Relaxed structures from a DFT study of CHNC(CH3)NC adsorbed on Co(0001)

They can include metastable forms and reference structures, such as a clean host or a free molecule. Learned potentials proposed many of the starting structures, and made any amorphous part.

A slab (C4Co64H4N2, net moment 101.6 μB), relaxed in rev-vdW-DF2 with the first 32 atoms held:
74
Lattice="9.913 0 0 -4.9565 8.5849 0 0 0 25" pbc="T T F"
Co 0 1.431 6
Co 2.478 1.431 6
Co 4.957 1.431 6
Co 7.435 1.431 6
Co -1.239 3.577 6
Co 1.239 3.577 6
Co 3.717 3.577 6
Co 6.196 3.577 6
Co -2.478 5.723 6
Co 0 5.723 6
Co 2.478 5.723 6
Co 4.957 5.723 6
Co -3.717 7.87 6
Co -1.239 7.87 6
Co 1.239 7.87 6
Co 3.717 7.87 6
Co 1.239 0.715 8.001
Co 3.717 0.715 8.001
Co 6.196 0.715 8.001
Co 8.674 0.715 8.001
Co 0 2.862 8.001
Co 2.478 2.862 8.001
Co 4.957 2.862 8.001
Co 7.435 2.862 8.001
Co -1.239 5.008 8.001
Co 1.239 5.008 8.001
Co 3.717 5.008 8.001
Co 6.196 5.008 8.001
Co -2.478 7.154 8.001
Co 0 7.154 8.001
Co 2.478 7.154 8.001
Co 4.957 7.154 8.001
Co 0.013 1.437 10.046
Co 2.484 1.424 10.035
Co 4.958 1.436 10.028
Co 7.442 1.429 10.03
Co -1.24 3.583 10.035
Co 1.239 3.581 10.032
Co 3.722 3.575 10.02
Co 6.2 3.576 10.039
Co -2.475 5.722 10.04
Co 0.007 5.717 10.041
Co 2.484 5.716 10.037
Co 4.962 5.721 10.035
Co -3.71 7.861 10.034
Co -1.237 7.871 10.041
Co 1.242 7.867 10.038
Co 3.72 7.869 10.038
Co 1.225 0.667 12.015
Co 3.743 0.704 12.042
Co 6.192 0.724 11.962
Co 8.681 0.719 11.971
Co -0.042 2.873 12.016
Co 2.474 2.861 12.043
Co 4.963 2.868 11.971
Co 7.434 2.853 11.969
Co -1.255 5.014 11.976
Co 3.74 4.999 11.965
Co 6.196 5.006 11.976
Co -2.471 7.14 11.979
Co -0.003 7.161 11.991
Co 2.485 7.156 11.993
Co 4.95 7.152 11.968
Co 1.246 5.021 12.081
H 1.225 6.428 13.004
C 2.533 1.42 13.293
C 1.261 3.623 13.315
N 2.294 1.379 14.565
N 1.12 3.417 14.586
C 1.634 2.35 15.223
C 1.405 2.203 16.688
H 0.454 1.672 16.861
H 2.207 1.611 17.144
H 1.328 3.187 17.165

A slab (C4Co64H4N2, net moment 102.1 μB), relaxed in rev-vdW-DF2 with the first 32 atoms held:
74
Lattice="9.913 0 0 -4.9565 8.5849 0 0 0 25" pbc="T T F"
Co 0 1.431 6
Co 2.478 1.431 6
Co 4.957 1.431 6
Co 7.435 1.431 6
Co -1.239 3.577 6
Co 1.239 3.577 6
Co 3.717 3.577 6
Co 6.196 3.577 6
Co -2.478 5.723 6
Co 0 5.723 6
Co 2.478 5.723 6
Co 4.957 5.723 6
Co -3.717 7.87 6
Co -1.239 7.87 6
Co 1.239 7.87 6
Co 3.717 7.87 6
Co 1.239 0.715 8.001
Co 3.717 0.715 8.001
Co 6.196 0.715 8.001
Co 8.674 0.715 8.001
Co 0 2.862 8.001
Co 2.478 2.862 8.001
Co 4.957 2.862 8.001
Co 7.435 2.862 8.001
Co -1.239 5.008 8.001
Co 1.239 5.008 8.001
Co 3.717 5.008 8.001
Co 6.196 5.008 8.001
Co -2.478 7.154 8.001
Co 0 7.154 8.001
Co 2.478 7.154 8.001
Co 4.957 7.154 8.001
Co 0.007 1.429 10.034
Co 4.95 1.418 10.034
Co 7.436 1.416 10.029
Co -1.232 3.578 10.034
Co 6.204 3.555 10.014
Co -2.481 5.714 10.037
Co -0.012 5.718 10.045
Co 2.469 5.715 10.036
Co 4.948 5.735 10.015
Co -3.709 7.868 10.037
Co -1.247 7.852 10.043
Co 1.232 7.86 10.034
Co 3.711 7.871 10.029
Co 2.486 1.44 10.054
Co 1.253 3.571 10.053
Co 3.734 3.582 10.053
Co 7.47 2.813 11.944
Co 6.12 4.955 11.947
Co 4.937 7.207 11.944
Co 1.258 0.726 11.976
Co 3.708 0.671 11.973
Co 6.199 0.697 11.971
Co 8.687 0.719 11.974
Co 5.003 2.76 12.033
Co 0.021 2.867 11.974
Co 2.529 2.891 12.044
Co 1.203 5.016 11.976
Co 3.663 5.099 12.035
Co 0.001 7.15 11.985
Co 2.467 7.16 11.971
Co -1.255 4.988 12.062
Co -2.501 7.143 12.064
C -2.585 5.651 13.254
C 3.929 3.695 13.435
N 5.12 4.402 13.542
H 3.432 3.409 14.375
N -2.975 5.442 14.51
C 5.802 4.798 14.695
C 5.253 4.491 16.044
H 5.151 3.403 16.19
H 4.253 4.935 16.174
H 5.925 4.892 16.81

A slab (C4Co64H4N2, net moment 101.6 μB), relaxed in rev-vdW-DF2 with the first 32 atoms held:
74
Lattice="9.913 0 0 -4.9565 8.5849 0 0 0 25" pbc="T T F"
Co 0 1.431 6
Co 2.478 1.431 6
Co 4.957 1.431 6
Co 7.435 1.431 6
Co -1.239 3.577 6
Co 1.239 3.577 6
Co 3.717 3.577 6
Co 6.196 3.577 6
Co -2.478 5.723 6
Co 0 5.723 6
Co 2.478 5.723 6
Co 4.957 5.723 6
Co -3.717 7.87 6
Co -1.239 7.87 6
Co 1.239 7.87 6
Co 3.717 7.87 6
Co 1.239 0.715 8.001
Co 3.717 0.715 8.001
Co 6.196 0.715 8.001
Co 8.674 0.715 8.001
Co 0 2.862 8.001
Co 2.478 2.862 8.001
Co 4.957 2.862 8.001
Co 7.435 2.862 8.001
Co -1.239 5.008 8.001
Co 1.239 5.008 8.001
Co 3.717 5.008 8.001
Co 6.196 5.008 8.001
Co -2.478 7.154 8.001
Co 0 7.154 8.001
Co 2.478 7.154 8.001
Co 4.957 7.154 8.001
Co 0.003 1.428 10.033
Co 2.482 1.429 10.047
Co 4.956 1.435 10.046
Co 7.437 1.43 10.023
Co -1.237 3.575 10.045
Co 1.244 3.577 10.02
Co 3.724 3.568 10.046
Co 6.199 3.574 10.049
Co -2.477 5.718 10.043
Co 0.006 5.722 10.043
Co 2.481 5.723 10.031
Co 4.96 5.718 10.025
Co -3.713 7.866 10.033
Co -1.232 7.867 10.02
Co 1.244 7.864 10.031
Co 3.724 7.868 10.037
Co 1.222 0.702 11.984
Co 3.705 0.7 12.039
Co 6.215 0.69 11.951
Co 8.672 0.724 11.968
Co 0.018 2.855 11.969
Co 2.463 2.856 12.034
Co 7.494 2.885 12.035
Co -1.211 5.019 11.979
Co 1.254 4.999 11.973
Co 3.707 5.031 11.954
Co 6.247 5.041 12.037
Co 4.965 7.142 11.969
Co -2.471 7.166 11.967
Co 0.002 7.168 11.974
Co 2.488 7.157 11.974
Co 4.938 2.849 12.077
C 3.575 2.067 13.324
C 6.838 3.941 13.564
N 5.672 3.264 13.753
H 7.409 4.271 14.446
N 3.846 2.219 14.602
C 4.981 2.869 14.86
C 5.473 3.157 16.236
H 6.472 2.721 16.394
H 5.558 4.243 16.401
H 4.779 2.736 16.971

A slab (C4Co64H4N2, net moment 102.1 μB), relaxed in rev-vdW-DF2 with the first 32 atoms held:
74
Lattice="9.913 0 0 -4.9565 8.5849 0 0 0 25" pbc="T T F"
Co 0 1.431 6
Co 2.478 1.431 6
Co 4.957 1.431 6
Co 7.435 1.431 6
Co -1.239 3.577 6
Co 1.239 3.577 6
Co 3.717 3.577 6
Co 6.196 3.577 6
Co -2.478 5.723 6
Co 0 5.723 6
Co 2.478 5.723 6
Co 4.957 5.723 6
Co -3.717 7.87 6
Co -1.239 7.87 6
Co 1.239 7.87 6
Co 3.717 7.87 6
Co 1.239 0.715 8.001
Co 3.717 0.715 8.001
Co 6.196 0.715 8.001
Co 8.674 0.715 8.001
Co 0 2.862 8.001
Co 2.478 2.862 8.001
Co 4.957 2.862 8.001
Co 7.435 2.862 8.001
Co -1.239 5.008 8.001
Co 1.239 5.008 8.001
Co 3.717 5.008 8.001
Co 6.196 5.008 8.001
Co -2.478 7.154 8.001
Co 0 7.154 8.001
Co 2.478 7.154 8.001
Co 4.957 7.154 8.001
Co 0.007 1.421 10.037
Co 7.416 1.428 10.025
Co -1.238 3.566 10.028
Co 1.241 3.573 10.029
Co 3.721 3.58 10.036
Co 6.187 3.573 10.038
Co -2.487 5.704 9.999
Co 0.001 5.717 10.025
Co 2.487 5.718 10.022
Co -1.234 7.868 10.036
Co 1.251 7.87 10.031
Co 2.479 1.429 10.056
Co 4.944 1.425 10.061
Co 4.958 5.742 10.051
Co -3.713 7.869 10.062
Co 3.727 7.858 10.054
Co 3.698 0.688 12.035
Co 6.167 0.723 11.985
Co 1.25 0.785 12.048
Co 8.621 0.782 11.973
Co 0.002 2.869 11.963
Co 2.483 2.893 11.976
Co 4.947 2.864 11.982
Co 7.428 2.876 11.97
Co -1.227 5.001 11.959
Co 1.252 5.01 11.964
Co 3.732 5.016 11.975
Co 6.201 5.013 11.963
Co -2.369 7.098 11.984
Co 0.04 7.135 11.96
Co 2.441 7.124 12.039
Co 4.987 7.192 12.129
C 3.511 7.919 13.263
C -2.619 8.275 13.471
N -3.972 8.073 13.632
H -2.039 8.582 14.357
N 3.84 8.234 14.511
C -4.775 8.354 14.727
H 1.273 1.204 15.872
C 0.76 0.237 16.013
H -3.452 8.109 16.4
H -0.039 0.364 16.75

A slab (C4Co64H4N2, net moment 102 μB), relaxed in rev-vdW-DF2 with the first 32 atoms held:
74
Lattice="9.913 0 0 -4.9565 8.5849 0 0 0 25" pbc="T T F"
Co 0 1.431 6
Co 2.478 1.431 6
Co 4.957 1.431 6
Co 7.435 1.431 6
Co -1.239 3.577 6
Co 1.239 3.577 6
Co 3.717 3.577 6
Co 6.196 3.577 6
Co -2.478 5.723 6
Co 0 5.723 6
Co 2.478 5.723 6
Co 4.957 5.723 6
Co -3.717 7.87 6
Co -1.239 7.87 6
Co 1.239 7.87 6
Co 3.717 7.87 6
Co 1.239 0.715 8.001
Co 3.717 0.715 8.001
Co 6.196 0.715 8.001
Co 8.674 0.715 8.001
Co 0 2.862 8.001
Co 2.478 2.862 8.001
Co 4.957 2.862 8.001
Co 7.435 2.862 8.001
Co -1.239 5.008 8.001
Co 1.239 5.008 8.001
Co 3.717 5.008 8.001
Co 6.196 5.008 8.001
Co -2.478 7.154 8.001
Co 0 7.154 8.001
Co 2.478 7.154 8.001
Co 4.957 7.154 8.001
Co -0.003 1.431 10.032
Co 2.465 1.449 10
Co 4.969 1.44 10.032
Co 7.441 1.44 10.025
Co -1.239 3.582 10.028
Co 1.238 3.581 10.033
Co 3.728 3.568 10.048
Co -0.003 5.719 10.039
Co 2.487 5.72 10.032
Co 4.961 5.722 10.04
Co -1.232 7.85 10.029
Co -3.704 7.862 10.039
Co 1.244 7.868 10.04
Co 3.723 7.872 10.032
Co 6.193 3.569 10.052
Co -2.469 5.722 10.074
Co 3.647 0.727 11.91
Co 1.218 0.727 11.953
Co 6.242 0.706 12.01
Co 8.673 0.714 11.973
Co -0.005 2.873 11.973
Co 2.456 2.872 11.965
Co 7.456 2.869 11.973
Co 1.255 5.008 11.968
Co 3.73 4.989 11.976
Co 6.175 4.989 11.99
Co 0.043 7.131 11.996
Co 2.492 7.148 11.969
Co 4.959 7.153 11.974
Co 4.951 2.842 12.117
Co -1.231 5 12.077
Co -2.503 7.167 12.09
C 4.928 1.275 13.233
C -1.704 6.077 13.58
N -1.055 7.292 13.604
N 4.577 0.801 14.412
H -2.175 5.707 14.503
C -0.88 8.189 14.652
C -1.248 7.769 16.034
H -2.329 7.559 16.1
H -0.719 6.844 16.316
H -0.996 8.563 16.743
